Relaxed structures: Pm-3m ScPd3(100) on Fm-3m Au(100)

1 cell of ScPd3(100) on 2 of Au(100), with [001] along [001]; the film is strained by +3.7% and +3.7% in the plane and −3.9% along its normal. The learned potential PET-MAD placed the film on the substrate, for up to three pairs of terminations. DFT then relaxed up to 6 Å on each side of the interface, with the rest of the substrate held and the rest of the film rigid, and the same atoms of each slab alone.

The interface (12 Au, 9 Pd and 3 Sc atoms), relaxed in r2SCAN+rVV10:
24
Lattice="2.9074 2.9074 0 -2.9074 2.9074 0 0 0 35.84" pbc="T T F"
Au -1.451 4.355 7.106
Au 1.456 4.355 7.106
Au 0.001 2.9 9.143
Au 0.001 5.807 9.143
Au -1.447 1.457 11.21
Au -1.447 4.364 11.21
Au -2.899 2.913 13.251
Au 0.008 2.913 13.251
Au -1.444 1.46 15.334
Au -1.444 4.367 15.259
Au -2.897 2.913 17.392
Au 0.01 2.913 17.392
Pd -1.443 1.46 19.337
Sc -1.443 4.367 19.453
Pd -2.897 2.913 21.249
Pd 0.011 2.913 21.249
Pd -1.443 1.46 23.164
Sc -1.443 4.367 23.173
Pd -2.897 2.913 25.018
Pd 0.011 2.914 25.018
Pd -1.442 1.46 26.891
Sc -1.439 4.368 26.977
Pd -2.894 2.914 28.721
Pd 0.013 2.914 28.721

The strained slab of Pm-3m ScPd3(100) alone (9 Pd and 3 Sc atoms), relaxed in r2SCAN+rVV10:
12
Lattice="2.9074 2.9074 0 -2.9074 2.9074 0 0 0 22.4" pbc="T T F"
Pd -1.443 1.459 6.559
Sc -1.441 4.366 6.633
Pd -2.896 2.913 8.377
Pd 0.011 2.913 8.377
Pd -1.442 1.459 10.304
Sc -1.442 4.366 10.315
Pd -2.897 2.912 12.165
Pd 0.011 2.914 12.164
Pd -1.441 1.459 14.037
Sc -1.439 4.368 14.123
Pd -2.894 2.913 15.867
Pd 0.014 2.913 15.868

The interface (12 Au, 9 Pd and 3 Sc atoms), relaxed in r2SCAN+rVV10:
24
Lattice="2.9074 2.9074 0 -2.9074 2.9074 0 0 0 35.84" pbc="T T F"
Au -1.451 4.355 7.12
Au 1.456 4.355 7.12
Au 0.001 2.9 9.157
Au 0.001 5.807 9.157
Au -1.447 1.457 11.225
Au -1.447 4.364 11.225
Au -2.901 2.912 13.266
Au 0.007 2.912 13.259
Au -1.447 1.458 15.308
Au -1.447 4.365 15.308
Au -2.901 2.911 17.347
Au 0.006 2.911 17.368
Pd -1.448 1.458 19.278
Pd -1.448 4.365 19.278
Sc -2.901 2.911 21.149
Pd 0.006 2.911 21.145
Pd -1.448 1.458 23.039
Pd -1.449 4.365 23.039
Sc -2.904 2.909 24.903
Pd 0.006 2.913 24.93
Pd -1.446 1.459 26.856
Pd -1.448 4.365 26.856
Sc -2.899 2.911 28.658
Pd 0.006 2.912 28.689

The strained slab of Pm-3m ScPd3(100) alone (9 Pd and 3 Sc atoms), relaxed in r2SCAN+rVV10:
12
Lattice="2.9074 2.9074 0 -2.9074 2.9074 0 0 0 22.4" pbc="T T F"
Pd -1.453 1.456 6.537
Pd 1.454 1.456 6.537
Sc 0 0.002 8.294
Pd 0.001 2.91 8.359
Pd -1.453 1.457 10.242
Pd 1.454 1.456 10.242
Sc -0.001 0 12.082
Pd 0.002 2.911 12.11
Pd -1.45 1.458 14.036
Pd 1.455 1.456 14.036
Sc -2.903 2.909 15.837
Pd 0.002 2.911 15.869
